Relaxed structures from a DFT study of Hf(OiPr)4 adsorbed on 4H-SiC(0001), with one OH on each top Si atom

They can include metastable forms and reference structures, such as a clean host or a free molecule. Learned potentials proposed many of the starting structures, and made any amorphous part.

A slab (C100H72HfO26Si88), relaxed in r2SCAN+rVV10 with the first 66 atoms held:
287
Lattice="14.0911 0 0 -4.026 12.7843 0 0 0 35" pbc="T T F"
H 0 0 5
H 3.02 0.581 5
H 6.039 1.162 5
H 9.059 1.743 5
H 12.078 2.324 5
H 1.007 2.905 5
H 4.026 3.486 5
H 7.046 4.067 5
H 10.065 4.649 5
H -1.006 5.23 5
H 2.013 5.811 5
H 5.033 6.392 5
H 8.052 6.973 5
H 11.072 7.554 5
H 0 8.135 5
H 3.02 8.716 5
H 6.039 9.297 5
H 9.059 9.879 5
H -2.013 10.46 5
H 1.007 11.041 5
H 4.026 11.622 5
H 7.046 12.203 5
C 0 0 6.098
C 3.019 0.581 6.098
C 6.039 1.162 6.098
C 9.059 1.743 6.098
C 12.078 2.324 6.098
C 1.006 2.906 6.098
C 4.026 3.487 6.098
C 7.045 4.068 6.098
C 10.065 4.649 6.098
C -1.006 5.23 6.098
C 2.013 5.811 6.098
C 5.032 6.392 6.098
C 8.052 6.973 6.098
C 11.072 7.554 6.098
C 0 8.136 6.098
C 3.019 8.717 6.098
C 6.039 9.298 6.098
C 9.059 9.879 6.098
C -2.013 10.46 6.098
C 1.006 11.041 6.098
C 4.026 11.622 6.098
C 7.045 12.203 6.098
Si 9.394 0 6.729
Si 12.414 0.581 6.729
Si 1.342 1.162 6.729
Si 4.362 1.743 6.729
Si 7.381 2.324 6.729
Si 10.4 2.906 6.729
Si -0.671 3.487 6.729
Si 2.349 4.068 6.729
Si 5.368 4.649 6.729
Si 8.387 5.23 6.729
Si 11.407 5.811 6.729
Si 0.336 6.392 6.729
Si 3.355 6.973 6.729
Si 6.375 7.554 6.729
Si 9.394 8.136 6.729
Si -1.677 8.717 6.729
Si 1.342 9.298 6.729
Si 4.362 9.879 6.729
Si 7.381 10.46 6.729
Si 10.4 11.041 6.729
Si -0.671 11.622 6.729
Si 2.349 12.203 6.729
C 9.396 0 8.617
C 12.414 0.582 8.617
C 1.343 1.162 8.617
C 4.361 1.744 8.618
C 7.382 2.322 8.618
C 10.4 2.907 8.617
C -0.671 3.487 8.617
C 2.349 4.069 8.616
C 5.369 4.647 8.617
C 8.388 5.23 8.616
C 11.407 5.812 8.618
C 0.335 6.393 8.617
C 3.356 6.973 8.615
C 6.374 7.554 8.616
C 9.394 8.136 8.618
C -1.679 8.718 8.617
C 1.342 9.298 8.617
C 4.361 9.88 8.615
C 7.383 10.459 8.617
C 10.4 11.041 8.616
C -0.671 11.622 8.618
C 2.348 12.204 8.617
Si 0 -0.001 9.243
Si 3.02 0.581 9.248
Si 6.038 1.162 9.247
Si 9.06 1.742 9.246
Si 12.076 2.326 9.244
Si 1.008 2.906 9.244
Si 4.025 3.488 9.247
Si 7.047 4.066 9.245
Si 10.064 4.65 9.246
Si -1.007 5.23 9.246
Si 2.013 5.812 9.245
Si 5.033 6.39 9.245
Si 8.051 6.973 9.245
Si 11.071 7.556 9.249
Si -0.002 8.136 9.245
Si 3.02 8.715 9.242
Si 6.038 9.298 9.243
Si 9.06 9.878 9.248
Si -2.015 10.46 9.246
Si 1.007 11.041 9.247
Si 4.026 11.623 9.243
Si 7.047 12.202 9.246
C 0 -0.001 11.126
C 3.022 0.58 11.134
C 6.037 1.163 11.13
C 9.064 1.74 11.129
C 12.076 2.327 11.128
C 1.011 2.906 11.125
C 4.025 3.489 11.13
C 7.051 4.063 11.127
C 10.065 4.652 11.131
C -1.006 5.229 11.129
C 2.013 5.815 11.127
C 5.036 6.386 11.127
C 8.051 6.973 11.125
C 11.073 7.556 11.135
C -0.003 8.138 11.127
C 3.023 8.713 11.123
C 6.036 9.3 11.124
C 9.062 9.876 11.134
C -2.017 10.462 11.13
C 1.008 11.04 11.132
C 4.026 11.625 11.124
C 7.05 12.2 11.13
Si 7.714 0.584 11.762
Si 10.741 1.156 11.766
Si -0.335 1.747 11.751
Si 2.686 2.324 11.769
Si 5.703 2.908 11.764
Si 8.728 3.481 11.764
Si 11.741 4.071 11.766
Si 0.674 4.65 11.763
Si 3.688 5.232 11.768
Si 6.715 5.805 11.763
Si 9.726 6.396 11.766
Si -1.34 6.971 11.766
Si 1.674 7.559 11.76
Si 4.7 8.128 11.758
Si 7.711 8.717 11.759
Si 10.739 9.296 11.779
Si -0.342 9.881 11.761
Si 2.692 10.455 11.756
Si 5.701 11.044 11.762
Si 8.727 11.617 11.767
Si -2.35 12.205 11.76
Si 0.673 12.783 11.772
C -0.338 1.749 13.63
C 5.696 2.911 13.649
C 0.675 4.647 13.646
C 1.665 7.564 13.649
C 4.701 8.117 13.646
C 7.699 8.72 13.638
C 2.696 10.445 13.643
C 7.707 0.587 13.65
C 10.748 1.144 13.664
C 2.688 2.318 13.661
C 8.733 3.469 13.656
C 11.733 4.072 13.664
C 3.679 5.235 13.663
C 6.717 5.794 13.653
C 9.717 6.4 13.658
C -1.34 6.962 13.657
C 10.744 9.294 13.683
C -0.35 9.884 13.653
C 5.694 11.049 13.653
C 8.737 11.613 13.667
C -2.356 12.207 13.659
C 0.671 12.774 13.676
Si 0 0.019 14.228
Si 12.078 2.324 14.246
Si 1.016 11.015 14.242
Si 3.012 0.579 14.269
Si 6.028 1.172 14.275
Si 9.065 1.72 14.264
Si 1.008 2.911 14.282
Si 4.016 3.491 14.273
Si 7.051 4.045 14.263
Si 10.046 4.653 14.267
Si -1 5.215 14.27
Si 1.995 5.818 14.271
Si 5.038 6.37 14.266
Si 8.03 6.981 14.26
Si 11.073 7.535 14.277
Si -0.018 8.137 14.259
Si 3.024 8.695 14.255
Si 6.016 9.298 14.254
Si 9.049 9.853 14.284
Si -2.018 10.472 14.282
Si 4.007 11.628 14.26
Si 7.054 12.177 14.275
O -0.007 0.114 15.922
O 2.888 0.537 15.928
O 5.956 1.169 15.919
O 9.041 1.587 15.914
O 12.063 2.248 15.913
O 0.896 3.018 15.884
O 3.966 3.423 15.915
O 7.036 3.93 15.913
O 9.928 4.626 15.916
O -1.036 5.118 15.918
O 1.889 5.844 15.916
O 5.017 6.262 15.914
O 7.909 6.992 15.909
O 11.043 7.38 15.921
O -0.146 8.132 15.91
O 2.988 8.579 15.906
O 5.843 9.284 15.9
O 8.911 9.708 15.891
O -2.07 10.586 15.945
O 0.983 10.838 15.881
O 3.869 11.617 15.909
O 7.014 12.072 15.929
H 13.55 0.885 16.205
H 9.887 1.794 16.336
H 6.294 1.989 16.311
H 12.429 3.057 16.311
H 7.885 4.174 16.314
H -0.162 5.261 16.315
H 10.304 5.418 16.332
H 5.862 6.514 16.319
H 2.26 6.654 16.301
H 8.258 7.821 16.282
H 0.378 8.83 16.331
H 3.839 8.813 16.312
H 6.18 10.089 16.322
H 1.804 11.118 16.314
H 4.186 12.439 16.316
H 3.378 1.244 16.378
H 4.272 4.224 16.363
H -2.214 7.62 16.351
H -1.224 10.637 16.441
H 7.856 11.929 16.383
H 1.182 2.366 16.595
H 9.375 10.265 16.622
O 9.751 11.021 17.833
H 0.86 12.333 17.768
O 1.343 1.542 17.9
H 1.98 4.161 17.893
H 7.539 9.338 17.941
Hf -2.715 12.299 17.857
H -0.493 3.551 18.105
H 9.93 8.345 18.074
O -0.95 11.476 18.142
H 1.164 9.896 18.277
C 0.33 11.868 18.61
H 7.244 10.932 18.664
H 3.175 3.241 18.814
C 2.15 3.618 18.824
C 7.772 9.983 18.788
C 9.269 10.222 18.92
H 13.124 2.111 19.037
C 1.162 2.471 18.972
C -0.278 2.959 18.997
C 10.057 8.923 18.992
H 11.123 9.134 19.117
C 1.093 10.638 19.073
H 3.642 0.966 19.413
H 2.106 10.905 19.384
C 4.263 0.12 19.72
H 2.048 4.311 19.662
H 7.393 9.503 19.693
O -3.062 12.408 19.746
H 9.727 8.314 19.837
H 9.441 10.796 19.832
H 1.367 1.941 19.907
H -0.457 3.59 19.871
H 0.581 10.178 19.922
H 5.258 0.5 19.96
H -0.191 12.471 20.625
H -1.612 10.701 21.098
C -2.904 12.43 21.14
H 1.917 0.366 21.387
H 13.649 1.112 21.419
H 10.804 10.336 21.525
H 9.082 12.219 21.58
C -2.481 11.06 21.652
C 13.926 0.126 21.796
H -2.225 11.109 22.712
H -0.045 0.189 22.88

A slab (C100H72HfO26Si88), relaxed in r2SCAN+rVV10 with the first 66 atoms held:
287
Lattice="14.0911 0 0 -4.026 12.7843 0 0 0 35" pbc="T T F"
H 0 0 5
H 3.02 0.581 5
H 6.039 1.162 5
H 9.059 1.743 5
H 12.078 2.324 5
H 1.007 2.905 5
H 4.026 3.486 5
H 7.046 4.067 5
H 10.065 4.649 5
H -1.006 5.23 5
H 2.013 5.811 5
H 5.033 6.392 5
H 8.052 6.973 5
H 11.072 7.554 5
H 0 8.135 5
H 3.02 8.716 5
H 6.039 9.297 5
H 9.059 9.879 5
H -2.013 10.46 5
H 1.007 11.041 5
H 4.026 11.622 5
H 7.046 12.203 5
C 0 0 6.098
C 3.019 0.581 6.098
C 6.039 1.162 6.098
C 9.059 1.743 6.098
C 12.078 2.324 6.098
C 1.006 2.906 6.098
C 4.026 3.487 6.098
C 7.045 4.068 6.098
C 10.065 4.649 6.098
C -1.006 5.23 6.098
C 2.013 5.811 6.098
C 5.032 6.392 6.098
C 8.052 6.973 6.098
C 11.072 7.554 6.098
C 0 8.136 6.098
C 3.019 8.717 6.098
C 6.039 9.298 6.098
C 9.059 9.879 6.098
C -2.013 10.46 6.098
C 1.006 11.041 6.098
C 4.026 11.622 6.098
C 7.045 12.203 6.098
Si 9.394 0 6.729
Si 12.414 0.581 6.729
Si 1.342 1.162 6.729
Si 4.362 1.743 6.729
Si 7.381 2.324 6.729
Si 10.4 2.906 6.729
Si -0.671 3.487 6.729
Si 2.349 4.068 6.729
Si 5.368 4.649 6.729
Si 8.387 5.23 6.729
Si 11.407 5.811 6.729
Si 0.336 6.392 6.729
Si 3.355 6.973 6.729
Si 6.375 7.554 6.729
Si 9.394 8.136 6.729
Si -1.677 8.717 6.729
Si 1.342 9.298 6.729
Si 4.362 9.879 6.729
Si 7.381 10.46 6.729
Si 10.4 11.041 6.729
Si -0.671 11.622 6.729
Si 2.349 12.203 6.729
C 9.394 0 8.619
C 12.413 0.582 8.617
C 1.343 1.161 8.615
C 4.364 1.743 8.619
C 7.382 2.323 8.619
C 10.398 2.905 8.619
C -0.671 3.485 8.617
C 2.35 4.068 8.617
C 5.37 4.648 8.618
C 8.386 5.23 8.617
C 11.407 5.809 8.617
C 0.335 6.392 8.615
C 3.356 6.973 8.615
C 6.374 7.556 8.616
C 9.395 8.135 8.615
C -1.678 8.717 8.615
C 1.343 9.297 8.615
C 4.36 9.882 8.618
C 7.381 10.46 8.617
C 10.4 11.042 8.615
C -0.671 11.621 8.615
C 2.348 12.205 8.619
Si -0.001 0.001 9.243
Si 3.021 0.58 9.244
Si 12.076 2.324 9.246
Si 1.008 2.904 9.243
Si 4.027 3.486 9.248
Si 7.046 4.065 9.249
Si 10.063 4.649 9.246
Si -1.006 5.228 9.243
Si 2.012 5.812 9.243
Si 5.033 6.392 9.244
Si 8.051 6.974 9.242
Si 11.072 7.553 9.243
Si -0.001 8.136 9.243
Si 3.02 8.716 9.244
Si 6.037 9.3 9.246
Si 9.06 9.878 9.243
Si -2.014 10.461 9.243
Si 1.007 11.04 9.244
Si 7.046 12.202 9.247
Si 6.041 1.163 9.253
Si 9.057 1.741 9.251
Si 4.024 11.626 9.251
C -0.001 0.002 11.124
C 3.023 0.578 11.125
C 6.042 1.164 11.142
C 9.059 1.738 11.139
C 12.075 2.325 11.13
C 1.011 2.902 11.125
C 4.027 3.488 11.132
C 7.049 4.063 11.134
C 10.062 4.65 11.129
C -1.003 5.226 11.126
C 2.011 5.813 11.125
C 5.035 6.391 11.125
C 8.05 6.976 11.123
C 11.075 7.551 11.125
C -0.002 8.137 11.125
C 3.023 8.713 11.125
C 6.037 9.302 11.129
C 9.063 9.876 11.125
C -2.016 10.462 11.125
C 1.008 11.037 11.123
C 4.023 11.629 11.138
C 7.048 12.2 11.132
Si 7.716 0.585 11.794
Si 10.736 1.156 11.769
Si -0.337 1.746 11.757
Si 2.689 2.318 11.762
Si 5.701 2.907 11.779
Si 8.727 3.48 11.771
Si 11.739 4.072 11.759
Si 0.676 4.643 11.76
Si 3.688 5.235 11.761
Si 6.713 5.809 11.759
Si 9.726 6.397 11.758
Si -1.338 6.968 11.76
Si 1.674 7.558 11.759
Si 4.7 8.132 11.763
Si 7.714 8.72 11.758
Si 10.741 9.293 11.76
Si -0.34 9.882 11.759
Si 2.685 10.454 11.761
Si 5.698 11.045 11.769
Si 8.728 11.617 11.76
Si -2.351 12.207 11.76
Si 0.675 12.778 11.765
C -0.344 1.748 13.646
C 3.676 5.24 13.65
C 6.715 5.802 13.643
C 9.717 6.402 13.648
C 1.661 7.56 13.649
C 7.708 8.723 13.646
C -0.353 9.884 13.648
C 2.684 10.442 13.642
C 0.676 12.766 13.648
C 7.711 0.587 13.712
C 10.739 1.146 13.666
C 2.692 2.306 13.654
C 5.692 2.91 13.678
C 8.731 3.47 13.665
C 11.731 4.076 13.65
C 0.679 4.631 13.652
C -1.336 6.955 13.652
C 4.702 8.123 13.657
C 10.743 9.281 13.652
C 5.691 11.046 13.661
C 8.733 11.606 13.651
C -2.363 12.21 13.65
Si 12.067 2.329 14.242
Si 14.073 0.004 14.259
Si 3.025 0.555 14.261
Si 6.011 1.158 14.302
Si 9.068 1.73 14.303
Si 1.013 2.881 14.259
Si 4.003 3.495 14.264
Si 7.05 4.059 14.269
Si 10.047 4.661 14.258
Si -1 5.207 14.259
Si 1.992 5.817 14.259
Si 5.036 6.372 14.26
Si 8.032 6.979 14.257
Si 11.076 7.532 14.258
Si -0.022 8.141 14.259
Si 3.017 8.696 14.258
Si 6.027 9.299 14.258
Si 9.064 9.856 14.258
Si -2.033 10.465 14.259
Si 1.007 11.016 14.258
Si 4.003 11.604 14.295
Si 7.052 12.176 14.262
O 13.95 0.003 15.91
O 3.007 0.431 15.911
O 5.81 1.05 15.92
O 11.947 2.312 15.891
O 0.979 2.754 15.91
O 3.837 3.52 15.91
O 7.041 4.014 15.907
O 9.936 4.678 15.908
O -1.015 5.085 15.91
O 1.862 5.817 15.91
O 5.007 6.243 15.91
O 7.92 6.973 15.908
O 11.052 7.408 15.909
O -0.151 8.136 15.908
O 2.973 8.546 15.906
O 5.955 9.282 15.91
O 9.036 9.732 15.909
O -2.162 10.459 15.909
O 0.977 10.873 15.905
O 3.815 11.454 15.907
O 7.036 12.042 15.908
O 9.17 1.719 15.988
H 10.071 2.033 16.238
H 3.884 0.622 16.29
H 0.244 0.799 16.31
H 1.827 2.997 16.314
H 12.345 3.092 16.309
H 7.896 4.232 16.306
H 4.187 4.34 16.297
H -0.163 5.329 16.305
H 10.269 5.506 16.291
H 5.861 6.458 16.316
H 2.216 6.629 16.307
H -2.191 7.651 16.312
H 8.263 7.789 16.305
H 0.215 8.941 16.308
H 3.779 8.87 16.335
H 9.883 9.978 16.314
H 6.401 10.055 16.294
H 1.831 11.125 16.296
H -1.793 11.26 16.313
H 7.863 12.337 16.321
H 6.335 1.553 16.593
H 4.338 11.915 16.619
H 5.056 2.851 17.791
H 11.532 4.099 17.784
H 5.186 10.335 17.97
O 6.925 2.111 18.059
O 4.897 12.345 18.066
H 12.833 2.052 18.406
O 10.273 2.632 18.406
H 6.553 4.708 18.419
Hf 8.729 1.48 18.491
C 5.76 2.716 18.618
C 11.301 3.544 18.702
C 5.132 11.113 18.741
H 7.27 11.379 18.756
H 3.04 10.731 19.071
H 4.907 0.82 19.184
C 12.539 2.788 19.156
C 6.112 4.076 19.192
H -0.716 3.472 19.319
H 9.912 5.039 19.401
C 6.466 11.175 19.465
C 5.145 1.781 19.644
H 5.22 4.575 19.579
C 10.826 4.548 19.74
C 3.961 10.791 19.654
H 11.586 5.313 19.913
H 4.224 2.206 20.05
H 6.825 3.967 20.013
H 6.682 10.232 19.971
H 12.333 2.262 20.093
H 4.113 9.833 20.157
H 6.452 11.974 20.211
O 8.583 1.375 20.402
H 3.843 11.57 20.408
H 5.844 1.606 20.465
H 10.621 4.043 20.687
H 8.492 3.722 21.646
C 9.035 1.631 21.714
H 10.115 1.84 21.669
H 5.31 12.322 22.191
H 7.248 2.664 22.332
C 8.323 2.849 22.278
H 7.742 0.171 22.627
C 8.808 0.406 22.586
H 8.687 3.075 23.282
H 9.161 0.59 23.603

A slab (C100H72HfO26Si88), relaxed in r2SCAN+rVV10 with the first 66 atoms held:
287
Lattice="14.0911 0 0 -4.026 12.7843 0 0 0 35" pbc="T T F"
H 0 0 5
H 3.02 0.581 5
H 6.039 1.162 5
H 9.059 1.743 5
H 12.078 2.324 5
H 1.007 2.905 5
H 4.026 3.486 5
H 7.046 4.067 5
H 10.065 4.649 5
H -1.006 5.23 5
H 2.013 5.811 5
H 5.033 6.392 5
H 8.052 6.973 5
H 11.072 7.554 5
H 0 8.135 5
H 3.02 8.716 5
H 6.039 9.297 5
H 9.059 9.879 5
H -2.013 10.46 5
H 1.007 11.041 5
H 4.026 11.622 5
H 7.046 12.203 5
C 0 0 6.098
C 3.019 0.581 6.098
C 6.039 1.162 6.098
C 9.059 1.743 6.098
C 12.078 2.324 6.098
C 1.006 2.906 6.098
C 4.026 3.487 6.098
C 7.045 4.068 6.098
C 10.065 4.649 6.098
C -1.006 5.23 6.098
C 2.013 5.811 6.098
C 5.032 6.392 6.098
C 8.052 6.973 6.098
C 11.072 7.554 6.098
C 0 8.136 6.098
C 3.019 8.717 6.098
C 6.039 9.298 6.098
C 9.059 9.879 6.098
C -2.013 10.46 6.098
C 1.006 11.041 6.098
C 4.026 11.622 6.098
C 7.045 12.203 6.098
Si 9.394 0 6.729
Si 12.414 0.581 6.729
Si 1.342 1.162 6.729
Si 4.362 1.743 6.729
Si 7.381 2.324 6.729
Si 10.4 2.906 6.729
Si -0.671 3.487 6.729
Si 2.349 4.068 6.729
Si 5.368 4.649 6.729
Si 8.387 5.23 6.729
Si 11.407 5.811 6.729
Si 0.336 6.392 6.729
Si 3.355 6.973 6.729
Si 6.375 7.554 6.729
Si 9.394 8.136 6.729
Si -1.677 8.717 6.729
Si 1.342 9.298 6.729
Si 4.362 9.879 6.729
Si 7.381 10.46 6.729
Si 10.4 11.041 6.729
Si -0.671 11.622 6.729
Si 2.349 12.203 6.729
C 12.413 0.581 8.615
C 1.343 1.162 8.615
C 4.361 1.745 8.616
C 7.382 2.324 8.615
C 10.4 2.906 8.615
C -0.67 3.486 8.615
C 2.348 4.071 8.618
C 5.368 4.649 8.617
C 8.387 5.231 8.615
C 11.407 5.811 8.615
C 0.335 6.394 8.619
C 3.355 6.973 8.619
C 6.373 7.555 8.617
C 9.395 8.135 8.615
C -1.675 8.717 8.619
C 1.343 9.297 8.619
C 4.36 9.878 8.619
C 7.381 10.458 8.617
C 10.401 11.041 8.617
C -0.67 11.621 8.618
C 2.347 12.203 8.617
C 5.368 12.783 8.616
Si -0.001 0.001 9.244
Si 3.02 0.581 9.244
Si 6.038 1.163 9.242
Si 9.06 1.742 9.243
Si 12.077 2.325 9.243
Si 1.007 2.904 9.244
Si 4.024 3.489 9.245
Si 7.046 4.067 9.243
Si 10.064 4.65 9.243
Si -1.006 5.229 9.244
Si 5.032 6.392 9.248
Si 8.051 6.974 9.243
Si 11.073 7.553 9.244
Si 6.037 9.297 9.246
Si 9.06 9.877 9.244
Si -2.012 10.46 9.248
Si 1.007 11.039 9.249
Si 4.024 11.622 9.245
Si 7.047 12.201 9.243
Si 2.011 5.815 9.251
Si 0.002 8.136 9.253
Si 3.019 8.714 9.251
C -0.002 0.002 11.126
C 3.022 0.58 11.126
C 6.037 1.165 11.122
C 9.063 1.74 11.124
C 12.076 2.327 11.124
C 1.01 2.902 11.125
C 4.024 3.491 11.129
C 7.049 4.065 11.125
C 10.062 4.651 11.124
C -1.005 5.227 11.123
C 2.01 5.817 11.138
C 5.034 6.39 11.133
C 8.05 6.976 11.124
C 11.075 7.551 11.126
C 0.003 8.137 11.142
C 3.02 8.711 11.139
C 6.035 9.298 11.131
C 9.063 9.875 11.126
C -2.012 10.461 11.133
C 1.01 11.036 11.134
C 4.023 11.623 11.129
C 7.05 12.199 11.126
Si 7.713 0.587 11.756
Si 10.741 1.157 11.759
Si -0.34 1.747 11.759
Si 2.687 2.321 11.763
Si 5.701 2.909 11.758
Si 8.727 3.482 11.759
Si 11.738 4.072 11.759
Si 0.671 4.643 11.761
Si 3.685 5.234 11.769
Si 6.715 5.806 11.761
Si 9.726 6.396 11.759
Si -1.338 6.967 11.765
Si 1.676 7.558 11.793
Si 4.697 8.131 11.772
Si 7.715 8.719 11.758
Si 10.741 9.291 11.763
Si -0.337 9.88 11.778
Si 2.688 10.453 11.77
Si 5.701 11.045 11.759
Si 8.729 11.616 11.76
Si -2.351 12.208 11.761
Si 0.675 12.782 11.759
C 7.704 0.592 13.645
C -0.352 1.749 13.649
C 5.694 2.912 13.646
C 11.725 4.073 13.648
C 0.67 4.63 13.641
C 9.714 6.398 13.649
C -1.337 6.955 13.649
C 7.706 8.722 13.648
C 5.693 11.049 13.649
C 0.677 12.776 13.645
C 10.743 1.145 13.65
C 2.689 2.312 13.657
C 8.73 3.47 13.651
C 3.677 5.235 13.661
C 6.718 5.795 13.651
C 1.67 7.559 13.711
C 4.698 8.121 13.671
C 10.744 9.279 13.655
C -0.346 9.885 13.676
C 2.692 10.443 13.664
C 8.732 11.604 13.652
C -2.362 12.213 13.65
Si 14.071 0.006 14.259
Si 3.024 0.561 14.26
Si 6.02 1.168 14.257
Si 9.063 1.721 14.257
Si 12.056 2.331 14.258
Si 1.004 2.885 14.258
Si 4.013 3.488 14.259
Si 7.05 4.045 14.258
Si 10.044 4.654 14.259
Si -1.007 5.205 14.258
Si 1.989 5.793 14.293
Si 5.038 6.366 14.263
Si 8.033 6.977 14.26
Si 11.076 7.526 14.261
Si -0.03 8.135 14.304
Si 3.023 8.703 14.302
Si 6.027 9.303 14.251
Si 9.065 9.854 14.26
Si -2.035 10.468 14.263
Si 1.012 11.032 14.269
Si 4.01 11.635 14.251
Si 7.052 12.181 14.259
O 13.942 0.005 15.91
O 2.996 0.436 15.91
O 5.907 1.158 15.908
O 9.039 1.594 15.908
O 11.927 2.325 15.908
O 0.961 2.735 15.906
O 3.939 3.47 15.911
O 7.023 3.919 15.909
O 9.915 4.649 15.908
O -1.034 5.064 15.906
O 1.801 5.644 15.906
O 5.018 6.228 15.908
O 7.91 6.974 15.91
O 11.052 7.393 15.909
O -0.235 8.03 15.922
O 5.908 9.287 15.899
O 9.032 9.729 15.911
O -2.194 10.49 15.908
O 0.998 10.977 15.908
O 3.901 11.65 15.898
O 7.035 12.063 15.91
O 3.097 8.697 15.99
H 3.849 0.658 16.316
H 0.205 0.817 16.307
H 9.887 1.84 16.311
H 6.26 1.968 16.309
H 1.77 3.052 16.333
H 12.292 3.132 16.307
H 4.386 4.242 16.297
H 7.869 4.169 16.315
H -0.176 5.312 16.293
H 10.276 5.455 16.31
H 5.832 6.545 16.327
H -2.161 7.565 16.293
H 8.286 7.772 16.313
H 3.959 9.092 16.262
H 9.878 9.978 16.316
H 6.306 10.062 16.324
H 1.835 11.238 16.32
H -1.853 11.31 16.299
H 7.887 12.31 16.306
H 4.268 12.463 16.284
H 2.337 6.098 16.612
H 0.196 8.596 16.606
H -1.878 9.186 17.824
H 5.535 11.126 17.869
H 3.07 4.497 17.962
H -0.477 11.353 18.029
O 2.916 6.52 18.058
O 0.825 9.047 18.161
O 4.138 9.709 18.294
Hf 2.679 8.444 18.458
H 3.41 12.239 18.476
H 5.255 5.404 18.641
C 3.104 5.28 18.729
C 4.963 10.76 18.733
H -1.394 7.765 18.777
C -1.498 8.853 18.79
C -0.228 11.024 19.038
C -0.161 9.508 19.088
H 1.009 5.05 19.176
C 4.11 11.91 19.247
H 0.74 11.459 19.301
C 4.472 5.258 19.388
H 6.523 9.418 19.376
H 4.731 12.76 19.537
H -2.227 9.119 19.559
C 1.965 5.029 19.704
H -0.979 11.403 19.735
C 5.934 10.243 19.781
H 4.649 4.304 19.889
H 4.546 6.058 20.128
H 0.16 9.2 20.093
H 6.617 11.032 20.105
H 3.534 11.588 20.119
H 2.073 4.054 20.182
O 2.561 8.356 20.359
H 1.948 5.8 20.477
H 5.383 9.879 20.652
C 2.345 8.403 21.749
H 1.542 10.409 21.652
H 1.373 7.927 21.951
H 3.26 10.325 22.077
H 3.436 6.579 22.16
H 4.41 8.055 22.248
C 2.288 9.848 22.218
C 3.431 7.623 22.471
H 2.029 9.898 23.277
H 3.274 7.66 23.551
